Relaxed structures from a DFT study of these cases:
- an O vacancy with added 2 H near the interface of amorphous Al2O3 on amorphous InGa3Zn2O8
- an O vacancy near the interface of amorphous Al2O3 on amorphous InGa3Zn2O8

They can include metastable forms and reference structures, such as a clean host or a free molecule. Learned potentials proposed many of the starting structures, and made any amorphous part.

A periodic cell (Al52Ga30H2In10O157Zn20, charge +4), relaxed in HSE06:
271
Lattice="11 0 0 0 11 0 0 0 25.3497" pbc="T T T"
O 0.261 9.977 0.192
Ga 8.42 3.797 0.254
In 2.446 3.893 0.316
Zn 7.321 0.27 0.512
Zn 3.715 0.942 0.536
Ga 9.492 9.127 0.8
H 3.851 9.651 0.819
Ga 5.393 4.805 1.013
O 3.671 5.463 1.05
O 8.962 5.401 1.084
Ga 3.058 7.193 1.127
O 5.753 2.99 1.199
In 10.913 6.202 1.191
O 1.349 7.83 1.317
O 3.375 10.195 1.48
O 2.994 2.376 1.641
O 9.111 2.779 1.627
O 0.387 0.976 1.723
Zn 0.032 2.894 1.678
Zn 1.374 10.035 1.858
O 8.927 10.519 2.046
O 6.209 0.267 2.127
O 9.765 7.804 2.238
O 0.807 4.538 2.288
O 4.097 7.955 2.442
Zn 8.252 6.458 2.526
Ga 5.997 1.964 2.682
O 5.8 5.456 2.732
O 7.094 7.929 2.843
Ga 10.185 0.397 3.081
Ga 3.862 9.697 3.327
Ga 2.804 1.97 3.406
Zn 8.787 3.42 3.357
Ga 5.517 7.239 3.364
In 7.271 9.917 3.357
O 0.293 9.871 3.545
O 2.743 0.184 3.737
Ga 10.646 8.113 3.849
O 4.603 2.482 3.883
O 0.864 6.737 3.946
O 7.24 2.357 3.95
Zn 4.634 4.555 4.012
Ga 1.256 4.821 4.051
H 7.323 4.986 4.077
O 8.279 5.13 4.162
O 9.915 1.842 4.262
O 5.41 9.702 4.304
O 1.772 2.934 4.518
O 3.013 5.256 4.819
O 2.987 8.866 4.922
O 8.562 10.604 4.887
Zn 1.618 10.301 5.03
O 5.173 7.183 5.151
Ga 8.206 1.403 5.255
Zn 2.273 7.117 5.262
O 9.86 7.972 5.483
Ga 5.402 2.391 5.614
O 5.848 4.208 5.617
O 0.403 4.653 5.731
Zn 10.585 2.891 5.936
Ga 4.671 8.847 5.92
O 6.555 1.083 6.152
Zn 4.683 5.899 6.444
Zn 10.589 6.34 6.443
O 8.689 2.728 6.533
In 2.347 3.827 6.538
In 7.597 4.763 6.648
O 0.615 10.29 6.615
In 8.97 9.451 6.665
O 3.958 2.418 6.757
O 4.456 10.412 6.934
O 1.381 7.118 7.056
O 6.943 9.098 7.143
O 0.881 2.483 7.454
O 9.192 5.618 7.48
Ga 6.21 10.751 7.469
Zn 1.411 0.601 7.749
O 6.169 6.019 7.677
O 4.158 7.998 7.735
Ga 0.83 8.74 7.677
O 3.52 5.082 7.756
O 8.776 0.102 8.12
O 10.091 8.607 8.294
Ga 4.36 1.88 8.469
In 8 2.09 8.548
Ga 3.77 9.737 8.605
O 6.047 1.146 8.728
O 7.07 3.955 8.73
O 3.071 0.664 8.84
Zn 2.865 6.707 8.757
In 6.117 7.799 8.818
Ga 5.333 4.8 8.942
O 1.97 9.393 8.905
Ga 0.33 2.725 9.259
Zn 8.859 5.072 9.306
O 5.448 9.715 9.512
O 9.59 3.178 9.554
O 0.214 0.843 9.655
O 4.447 3.269 9.659
Ga 9.547 10.937 9.837
O 1.568 3.936 9.855
O 7.773 7.255 9.916
Ga 9.493 7.866 9.861
O 4.821 6.273 9.982
Zn 1.882 0.004 10.352
O 10.062 6.215 10.387
Zn 6.217 0.222 10.592
O 8.168 1.013 10.564
O 2.028 6.901 10.566
Ga 3.039 3.327 10.853
O 9.802 9.43 10.911
In 0.717 5.374 11.237
O 2.983 9.769 11.289
O 2.398 1.714 11.475
In 9.136 2.583 11.732
Ga 4.453 6.326 11.801
Zn 7.842 6.324 11.751
Ga 2.18 8.256 11.851
O 3.549 4.64 12.046
O 5.287 1.007 12.085
O 10.961 3.529 12.084
O 8.155 4.444 12.119
O 6.076 6.931 12.399
Zn 3.649 0.115 12.526
O 10.273 1.027 12.782
Ga 1.048 1.518 12.782
Ga 9.863 9.084 12.803
O 3.461 7.435 12.948
O 8.489 7.857 12.928
O 0.621 8.294 12.955
O 0.689 5.616 13.315
Ga 6.181 1.842 13.425
O 1.94 0.025 13.478
Ga 6.743 8.255 13.546
O 8.029 2.091 13.619
O 5.996 3.653 13.684
Zn 4.123 4.098 13.779
Al 7.81 4.098 13.83
O 6.575 10.047 13.791
Al 0.145 4.043 13.871
O 1.357 2.756 14.04
Al 0.723 7.052 14.267
O 9.714 10.013 14.389
Ga 9.439 0.927 14.567
O 9.516 4.029 14.605
O 7.496 5.608 14.812
Al 3.742 7.485 14.784
O 4.21 5.698 14.997
O 5.538 1.365 15.142
O 5.773 7.62 15.088
O 3.372 9.286 15.058
Al 2.006 10.457 15.112
O 2.104 6.808 15.284
O 10.339 7.272 15.3
Al 6.5 10.851 15.328
O 3.319 3.41 15.509
Al 5.875 5.802 15.639
Al 8.787 6.485 15.734
Al 1.506 2.483 15.813
Al 2.546 5.107 15.823
O 8.096 0.373 15.924
O 10.544 1.897 15.877
O 0.839 4.276 15.859
Al 9.966 8.988 15.869
O 2.329 0.916 16.043
O 0.688 9.646 16.027
O 8.3 8.216 16.086
Al 4.83 2.704 16.186
Al 9.844 3.558 16.383
O 5.847 4.144 16.504
O 5.763 9.814 16.521
Al 6.623 8.23 16.725
Al 4.096 9.355 16.676
O 8.157 2.896 17.02
O 9.04 5.194 16.969
O 4.108 7.651 17.014
O 6.719 6.404 17.201
Al 7.353 4.446 17.398
Al 8.08 1.219 17.483
O 2.644 5.273 17.568
O 4.407 1.952 17.691
Al 1.203 9.624 17.749
O 2.998 10.172 17.676
O 1.638 2.551 17.75
Al 2.791 1.01 17.896
Al 2.885 6.951 18.047
O 10.441 3.493 18.196
O 1.483 7.968 18.234
O 10.306 9.138 18.171
Al 1.275 4.321 18.311
O 6.654 0.644 18.364
O 9.464 0.818 18.518
Al 0.034 1.805 18.529
O 6.929 8.587 18.453
O 1.028 0.207 18.575
O 0.258 5.756 18.64
Al 9.579 5.113 18.903
Al 7.347 6.892 18.936
Al 10.843 7.478 18.96
O 7.526 4.88 19.126
O 9.094 6.901 19.052
Al 5.249 1.617 19.247
Al 6.529 10.114 19.372
Al 9.575 10.251 19.38
O 3.502 0.929 19.689
O 3.517 6.744 19.694
O 4.997 9.324 19.947
O 2.029 4.208 20.04
O 0.614 1.889 20.229
O 6.016 2.995 20.196
O 6.134 6.622 20.272
O 8.062 9.984 20.292
Al 1.165 0.144 20.433
Al 4.757 7.702 20.528
Al 6.277 4.784 20.583
O 9.864 4.796 20.639
O 2.293 9.693 20.635
O 5.853 0.528 20.653
O 0.244 7.543 20.703
Al 3.937 10.528 20.707
Al 3.008 5.468 20.794
O 10.58 10.387 20.792
Al 1.45 3.005 21.222
Al 0.161 5.825 21.448
Al 6.753 1.875 21.52
O 4.49 4.792 21.521
Al 1.794 8.146 21.55
O 8.42 2.574 21.859
O 1.885 6.261 21.869
O 3.777 8.001 22.003
Al 7.932 9.935 22.04
Al 8.972 4.312 22.087
O 7.276 4.994 22.119
O 1.216 0.435 22.229
O 2.861 2.495 22.249
O 0.55 3.977 22.34
O 4.043 10.915 22.493
Al 10.83 10.282 22.594
Al 4.275 3.455 22.665
O 6.489 9.213 22.698
O 7.445 0.501 22.764
O 5.792 2.608 22.842
O 10.007 5.97 22.814
O 9.339 9.165 22.767
Al 2.654 0.872 23.018
O 0.963 8.871 23.049
Al 8.724 1.721 23.43
Al 9.497 7.509 23.444
Al 5.514 10.642 23.461
Al 6.781 5.788 23.612
Al 4.167 7.982 23.695
O 10.149 0.67 23.813
O 9.345 3.687 23.907
Al 0.089 4.1 23.991
O 7.876 7.109 23.952
O 5.463 6.853 24.055
Al 6.687 8.399 24.325
O 4.17 3.545 24.451
O 5.061 9.268 24.606
O 2.206 0.676 24.676
Al 5.875 2.581 24.677
O 2.785 7.852 24.73
O 5.34 0.855 24.792
Al 1.053 8.451 24.806
O 7.665 2.043 24.882
O 6.69 4.586 24.95
O 0.978 5.262 24.967
O 10.357 7.737 24.97
Al 0.466 0.854 25.145
O 0.613 2.722 25.06
O 7.798 9.409 25.34

A periodic cell (Al52Ga30H2In10O157Zn20, charge +2), relaxed in HSE06:
271
Lattice="11 0 0 0 11 0 0 0 25.3497" pbc="T T T"
Ga 8.401 3.787 0.206
O 0.268 9.958 0.177
In 2.552 3.874 0.398
Zn 7.285 0.262 0.532
Zn 3.754 0.619 0.632
H 6.343 6.651 0.775
Ga 9.533 9.207 0.761
Ga 5.589 5.11 1.04
O 3.761 5.517 1
O 8.931 5.409 1.12
Ga 3.141 7.271 1.109
O 5.819 3.191 1.195
In 10.933 6.186 1.264
O 1.371 7.792 1.28
O 3.051 2.276 1.648
O 0.34 0.965 1.722
O 9.039 2.911 1.707
Zn 10.96 2.872 1.726
Zn 7.889 6.905 1.651
O 3.242 10.1 1.711
Zn 1.361 9.94 1.875
O 8.877 10.564 2.018
O 9.707 7.853 2.148
O 6.18 0.386 2.165
O 0.799 4.486 2.317
Ga 6.019 2.121 2.65
O 3.937 7.748 2.713
O 5.877 5.457 2.899
O 7.107 8.014 2.989
Ga 10.155 0.39 3.083
Zn 8.477 3.971 3.171
Ga 2.799 2.005 3.426
Ga 3.79 9.875 3.43
In 7.185 10.019 3.403
Ga 5.566 7.225 3.473
O 0.238 9.837 3.536
O 0.776 6.719 3.805
Ga 10.535 8.096 3.821
O 4.616 2.52 3.885
O 7.289 2.559 3.894
Zn 4.664 4.544 4.018
O 2.759 0.334 4.079
Ga 1.214 4.803 4.085
O 10 1.766 4.313
Zn 2.628 7.169 4.265
O 5.342 9.725 4.373
H 8.704 6.137 4.497
O 1.773 2.975 4.556
O 8.531 5.198 4.61
O 3.007 5.289 4.685
O 8.519 10.668 4.873
O 2.869 8.917 4.961
Ga 8.25 1.542 5.138
Zn 1.472 10.333 5.059
O 5.08 7.234 5.234
O 9.796 7.934 5.475
Ga 5.354 2.424 5.622
O 5.776 4.22 5.725
O 0.433 4.666 5.8
Zn 10.617 2.87 5.878
O 6.566 1.135 6.032
Ga 4.493 8.856 5.979
O 8.692 2.792 6.513
Zn 4.661 5.87 6.451
Zn 10.637 6.329 6.547
In 2.332 3.832 6.557
In 7.623 4.829 6.576
In 9.033 9.541 6.638
O 0.466 10.262 6.645
O 3.924 2.401 6.776
O 4.444 10.44 6.981
O 7.016 9.177 7.218
Ga 6.226 10.812 7.309
O 1.259 7.066 7.37
O 0.883 2.435 7.46
O 9.15 5.726 7.549
O 6.169 6.061 7.683
Ga 0.78 8.739 7.745
Zn 1.415 0.54 7.781
O 3.513 5.07 7.769
O 4.106 8.058 7.804
O 8.849 0.202 8.087
O 10.03 8.755 8.39
Ga 4.391 1.904 8.477
In 8.017 2.126 8.486
O 6.077 1.134 8.659
Zn 2.765 6.712 8.671
Ga 3.779 9.795 8.684
O 7.083 3.979 8.768
In 6.102 7.85 8.806
O 3.098 0.73 8.919
Ga 5.363 4.835 8.94
O 1.927 9.583 8.854
Ga 0.326 2.726 9.238
Zn 8.822 5.068 9.304
O 9.591 3.189 9.549
O 5.394 9.692 9.647
O 0.202 0.876 9.729
O 4.485 3.291 9.674
O 1.571 3.948 9.84
Ga 9.556 10.916 9.796
Ga 9.435 7.886 9.877
O 4.839 6.284 9.995
O 7.715 7.327 9.985
Zn 1.866 0.066 10.387
O 9.99 6.235 10.445
Zn 6.251 0.213 10.552
O 8.172 0.991 10.559
O 2.012 6.939 10.572
Ga 3.054 3.361 10.831
O 9.787 9.446 10.955
In 0.706 5.412 11.178
O 2.94 9.796 11.303
O 2.431 1.769 11.533
In 9.123 2.552 11.689
Ga 4.474 6.341 11.791
Zn 7.861 6.314 11.752
Ga 2.182 8.266 11.867
O 10.955 3.531 12.003
O 3.546 4.665 12.049
O 5.319 1.008 12.069
O 8.186 4.428 12.139
O 6.096 6.889 12.45
Zn 3.671 0.141 12.498
O 10.305 1.081 12.831
Ga 1.082 1.558 12.824
Ga 9.868 9.08 12.818
O 3.485 7.452 12.946
O 8.515 7.833 12.973
O 0.638 8.306 12.99
O 0.643 5.623 13.293
Ga 6.197 1.837 13.414
O 1.977 0.072 13.504
Ga 6.766 8.245 13.549
O 8.042 2.093 13.627
O 6.009 3.648 13.69
Al 0.068 4.04 13.719
Zn 4.143 4.114 13.764
Al 7.825 4.08 13.839
O 6.606 10.04 13.795
O 1.302 2.842 14.084
Al 0.73 7.041 14.272
O 9.742 10.015 14.405
Ga 9.468 0.932 14.582
O 9.552 4.024 14.617
O 7.526 5.595 14.82
Al 3.762 7.481 14.778
O 4.243 5.7 15.001
O 5.561 1.359 15.136
O 5.8 7.621 15.097
O 3.387 9.282 15.058
Al 2.034 10.469 15.124
O 2.125 6.774 15.263
O 10.368 7.27 15.33
Al 6.53 10.851 15.326
O 3.345 3.409 15.494
Al 5.906 5.803 15.638
Al 8.807 6.489 15.743
Al 1.497 2.49 15.85
Al 2.598 5.099 15.85
O 8.124 0.373 15.925
O 10.57 1.892 15.901
Al 9.995 8.991 15.89
O 2.35 0.934 16.045
O 0.718 9.655 16.034
O 0.902 4.265 16.109
O 8.323 8.219 16.093
Al 4.856 2.703 16.176
Al 9.887 3.558 16.402
O 5.873 4.143 16.5
O 5.787 9.816 16.515
Al 6.645 8.231 16.729
Al 4.123 9.358 16.671
O 8.18 2.888 17.006
O 9.062 5.186 16.963
O 4.137 7.659 17.011
O 6.75 6.404 17.196
Al 7.384 4.438 17.389
Al 8.113 1.215 17.487
O 2.74 5.282 17.588
O 4.443 1.953 17.683
O 3.022 10.182 17.66
O 1.667 2.515 17.795
Al 1.236 9.628 17.756
Al 2.826 1.016 17.911
Al 2.93 6.958 18.061
O 10.439 3.47 18.216
Al 1.275 4.334 18.189
O 1.521 7.97 18.222
O 10.33 9.128 18.154
O 6.685 0.63 18.348
O 9.493 0.808 18.522
O 6.954 8.584 18.453
O 1.046 0.192 18.6
Al 0.062 1.802 18.562
O 0.265 5.765 18.551
Al 9.612 5.104 18.903
Al 7.375 6.888 18.938
Al 10.877 7.463 18.943
O 7.56 4.877 19.109
O 9.121 6.896 19.062
Al 5.293 1.603 19.242
Al 6.56 10.114 19.385
Al 9.616 10.242 19.381
O 3.562 0.916 19.676
O 3.547 6.753 19.703
O 5.021 9.322 19.935
O 2.001 4.233 20.012
O 6.075 2.975 20.168
O 0.624 1.873 20.261
O 6.152 6.613 20.254
O 8.104 9.972 20.279
Al 1.181 0.134 20.462
Al 4.789 7.705 20.539
O 5.911 0.516 20.642
Al 6.308 4.762 20.557
O 9.944 4.766 20.619
O 2.313 9.7 20.616
O 0.307 7.514 20.673
Al 3.961 10.518 20.718
Al 3.03 5.45 20.769
O 10.601 10.37 20.808
Al 1.461 3.025 21.209
Al 6.799 1.869 21.527
O 4.515 4.748 21.465
Al 0.217 5.807 21.458
Al 1.834 8.142 21.546
O 8.471 2.564 21.866
O 1.937 6.248 21.875
O 7.347 4.979 22.036
O 3.763 8.055 21.966
Al 7.981 9.942 22.031
Al 9.045 4.303 22.082
O 1.255 0.404 22.25
O 2.872 2.471 22.199
O 0.586 3.977 22.369
O 4.085 10.93 22.492
Al 4.287 3.424 22.64
O 6.534 9.219 22.643
Al 10.864 10.27 22.625
O 7.492 0.499 22.76
O 5.805 2.579 22.823
O 10.011 5.977 22.762
O 9.368 9.157 22.771
Al 2.687 0.874 23.045
O 0.985 8.843 23.041
Al 8.759 1.713 23.449
Al 9.524 7.495 23.439
Al 6.808 5.757 23.515
Al 5.556 10.646 23.472
Al 4.182 7.988 23.653
O 10.185 0.656 23.822
O 5.478 6.835 23.78
O 9.409 3.671 23.909
O 7.902 7.071 23.936
Al 0.166 4.037 24.045
Al 6.699 8.358 24.254
O 4.147 3.493 24.4
O 5.12 9.232 24.549
O 2.248 0.626 24.696
Al 5.859 2.643 24.698
O 2.817 7.839 24.697
O 5.378 0.852 24.825
O 6.738 4.506 24.776
Al 1.079 8.405 24.805
O 7.691 2.023 24.889
O 1.005 5.218 25.03
O 10.384 7.707 24.953
O 0.657 2.681 25.102
Al 0.517 0.839 25.181
O 7.799 9.364 25.332

A periodic cell (Al52Ga30H2In10O157Zn20, charge +2), relaxed in HSE06:
271
Lattice="11 0 0 0 11 0 0 0 25.3497" pbc="T T T"
O 7.835 9.419 0.003
Ga 8.387 3.792 0.226
O 0.276 9.951 0.176
In 2.488 3.849 0.39
Zn 7.376 0.288 0.564
Zn 3.702 0.654 0.673
H 6.462 7.201 0.678
Ga 9.555 9.224 0.769
Ga 5.481 4.919 0.967
O 3.73 5.486 0.967
Ga 3.14 7.259 1.073
O 5.776 3.058 1.16
O 8.89 5.399 1.248
In 10.915 6.194 1.309
O 1.377 7.801 1.283
Zn 7.856 6.99 1.584
O 0.334 0.968 1.724
O 3.021 2.292 1.67
O 8.998 2.888 1.705
O 3.233 10.125 1.74
Zn 10.916 2.862 1.762
Zn 1.359 9.883 1.875
O 8.904 10.568 2.045
O 6.231 0.351 2.184
O 9.72 7.875 2.152
O 0.782 4.471 2.324
O 3.972 7.737 2.649
Ga 6.058 2.078 2.668
O 5.909 5.475 2.716
Ga 10.182 0.386 3.111
Zn 8.431 4.101 3.094
O 7.231 7.939 3.176
Ga 5.591 7.243 3.414
Ga 3.807 9.922 3.445
In 7.234 9.982 3.427
Ga 2.813 2.029 3.453
O 0.263 9.837 3.549
O 0.784 6.724 3.778
Ga 10.536 8.096 3.837
O 4.64 2.547 3.863
O 7.311 2.621 3.874
Zn 4.722 4.587 3.955
O 2.801 0.368 4.132
Ga 1.229 4.812 4.081
Zn 2.656 7.172 4.196
O 10.036 1.785 4.312
H 8.357 6.236 4.349
O 5.366 9.701 4.355
O 1.781 2.986 4.584
O 3.036 5.293 4.604
O 8.508 5.311 4.573
O 2.888 8.914 4.921
O 8.549 10.708 4.875
Ga 8.271 1.591 5.108
Zn 1.498 10.33 5.065
O 5.065 7.204 5.171
O 9.87 7.999 5.521
Ga 5.372 2.471 5.605
O 5.795 4.27 5.664
O 0.45 4.694 5.796
Zn 10.638 2.89 5.875
O 6.576 1.166 5.991
Ga 4.508 8.833 5.952
Zn 4.666 5.878 6.434
O 8.701 2.836 6.492
In 7.644 4.87 6.546
Zn 10.643 6.353 6.533
In 2.339 3.844 6.564
In 9.064 9.591 6.648
O 0.504 10.282 6.66
O 3.956 2.436 6.771
O 4.454 10.437 6.94
O 7.041 9.207 7.202
Ga 6.229 10.834 7.256
O 1.259 7.076 7.397
O 0.891 2.459 7.465
O 9.162 5.749 7.545
O 6.178 6.075 7.663
Zn 1.431 0.57 7.778
O 3.521 5.086 7.755
O 4.131 8.056 7.764
Ga 0.791 8.754 7.76
O 8.887 0.244 8.069
O 10.046 8.815 8.428
Ga 4.41 1.916 8.469
In 8.03 2.146 8.472
O 6.092 1.137 8.63
Ga 3.8 9.798 8.646
Zn 2.774 6.724 8.678
O 7.088 3.993 8.752
In 6.122 7.863 8.789
O 3.115 0.735 8.895
Ga 5.374 4.849 8.931
O 1.963 9.565 8.869
Ga 0.334 2.734 9.248
Zn 8.833 5.081 9.295
O 9.597 3.2 9.546
O 5.397 9.694 9.63
O 0.225 0.879 9.724
O 4.493 3.302 9.666
O 1.581 3.956 9.843
Ga 9.578 10.915 9.782
Ga 9.445 7.899 9.89
O 4.838 6.297 9.98
O 7.725 7.329 9.975
Zn 1.894 0.06 10.378
O 10 6.244 10.445
Zn 6.262 0.214 10.534
O 8.183 0.991 10.541
O 2.026 6.938 10.586
Ga 3.065 3.362 10.831
O 9.787 9.457 10.97
In 0.712 5.415 11.185
O 2.947 9.797 11.323
O 2.439 1.77 11.529
In 9.125 2.546 11.688
Ga 4.472 6.347 11.782
Zn 7.866 6.314 11.75
Ga 2.185 8.269 11.88
O 10.958 3.528 12.001
O 3.556 4.666 12.047
O 5.328 1.005 12.058
O 8.191 4.426 12.138
O 6.097 6.89 12.438
Zn 3.681 0.141 12.507
O 10.308 1.078 12.833
Ga 1.086 1.555 12.82
Ga 9.867 9.082 12.827
O 3.489 7.448 12.953
O 8.514 7.832 12.973
O 0.637 8.304 13.001
O 0.635 5.62 13.3
Ga 6.197 1.831 13.412
O 1.983 0.077 13.509
Ga 6.763 8.241 13.548
O 8.042 2.084 13.625
O 6.012 3.643 13.685
Al 0.064 4.034 13.721
Zn 4.147 4.113 13.765
Al 7.825 4.077 13.837
O 6.601 10.035 13.795
O 1.298 2.835 14.087
Al 0.723 7.037 14.281
O 9.736 10.013 14.415
Ga 9.464 0.928 14.586
O 9.547 4.011 14.619
O 7.524 5.591 14.817
Al 3.76 7.474 14.784
O 4.24 5.693 15.006
O 5.555 1.354 15.132
O 5.795 7.613 15.095
O 3.379 9.276 15.063
Al 2.029 10.466 15.127
O 2.122 6.765 15.268
O 10.361 7.267 15.341
Al 6.525 10.846 15.326
O 3.343 3.401 15.495
Al 5.905 5.793 15.638
Al 8.798 6.486 15.751
O 8.116 0.367 15.932
O 10.565 1.882 15.909
Al 1.492 2.482 15.854
Al 2.595 5.088 15.851
Al 9.988 8.989 15.905
O 0.712 9.654 16.039
O 2.348 0.928 16.052
O 0.896 4.256 16.11
O 8.314 8.216 16.096
Al 4.85 2.691 16.182
Al 9.879 3.546 16.406
O 5.871 4.132 16.498
O 5.78 9.812 16.514
Al 6.634 8.225 16.729
Al 4.115 9.355 16.675
O 8.174 2.873 17.019
O 9.052 5.174 16.963
O 4.131 7.654 17.014
O 6.745 6.395 17.195
Al 7.377 4.424 17.395
Al 8.104 1.2 17.5
O 2.734 5.271 17.59
O 4.445 1.943 17.693
O 3.02 10.178 17.671
O 1.66 2.51 17.8
Al 1.231 9.629 17.76
Al 2.82 1.012 17.921
Al 2.918 6.95 18.055
O 10.431 3.462 18.22
Al 1.265 4.326 18.189
O 1.513 7.969 18.217
O 10.317 9.126 18.156
O 6.683 0.613 18.372
O 9.478 0.789 18.543
O 0.258 5.763 18.535
O 6.934 8.573 18.453
O 1.044 0.192 18.602
Al 0.05 1.791 18.57
Al 9.608 5.104 18.895
Al 7.364 6.88 18.938
Al 10.869 7.46 18.933
O 9.112 6.894 19.05
O 7.552 4.87 19.114
Al 5.289 1.592 19.26
Al 6.55 10.095 19.404
Al 9.583 10.216 19.405
O 3.55 0.917 19.69
O 3.53 6.737 19.699
O 1.977 4.229 20.021
O 5.014 9.307 19.956
O 6.083 2.957 20.186
O 0.613 1.868 20.266
O 6.142 6.6 20.257
O 8.076 9.909 20.316
Al 1.171 0.127 20.462
Al 4.771 7.684 20.53
Al 6.304 4.747 20.566
O 9.944 4.794 20.612
O 2.311 9.698 20.623
O 5.882 0.497 20.663
O 0.305 7.515 20.664
Al 3.965 10.521 20.731
Al 3.017 5.438 20.771
O 10.595 10.358 20.807
Al 1.437 3.024 21.221
Al 6.83 1.845 21.54
O 4.503 4.728 21.463
Al 0.21 5.822 21.452
Al 1.824 8.146 21.544
O 8.488 2.638 21.863
O 1.928 6.245 21.88
O 3.762 8.034 21.967
Al 9.045 4.347 22.079
O 7.33 4.983 22.054
Al 7.942 9.934 22.084
O 2.857 2.479 22.219
O 1.23 0.408 22.25
O 0.554 3.972 22.383
O 4.026 10.897 22.52
Al 4.29 3.415 22.65
Al 10.842 10.276 22.627
O 7.642 0.551 22.657
O 5.806 2.555 22.837
O 10 5.99 22.758
O 9.361 9.163 22.783
O 6.509 9.277 22.825
O 0.967 8.843 23.037
Al 2.652 0.882 23.05
Al 8.789 1.738 23.42
Al 9.502 7.508 23.438
Al 6.804 5.763 23.525
Al 5.373 10.495 23.593
Al 4.144 7.863 23.652
O 10.2 0.678 23.848
O 5.412 6.716 23.798
O 9.383 3.712 23.945
O 7.874 7.097 23.894
Al 0.137 4.059 24.058
O 4.158 3.47 24.423
Al 6.669 8.311 24.458
O 5.004 9.094 24.649
O 2.236 0.65 24.707
Al 5.833 2.514 24.684
O 2.749 7.733 24.654
O 5.336 0.767 24.844
Al 1.053 8.379 24.791
O 7.669 2.022 24.859
O 6.738 4.601 24.889
O 10.36 7.695 24.961
O 0.643 2.699 25.112
O 0.964 5.237 25.051
Al 0.506 0.847 25.197
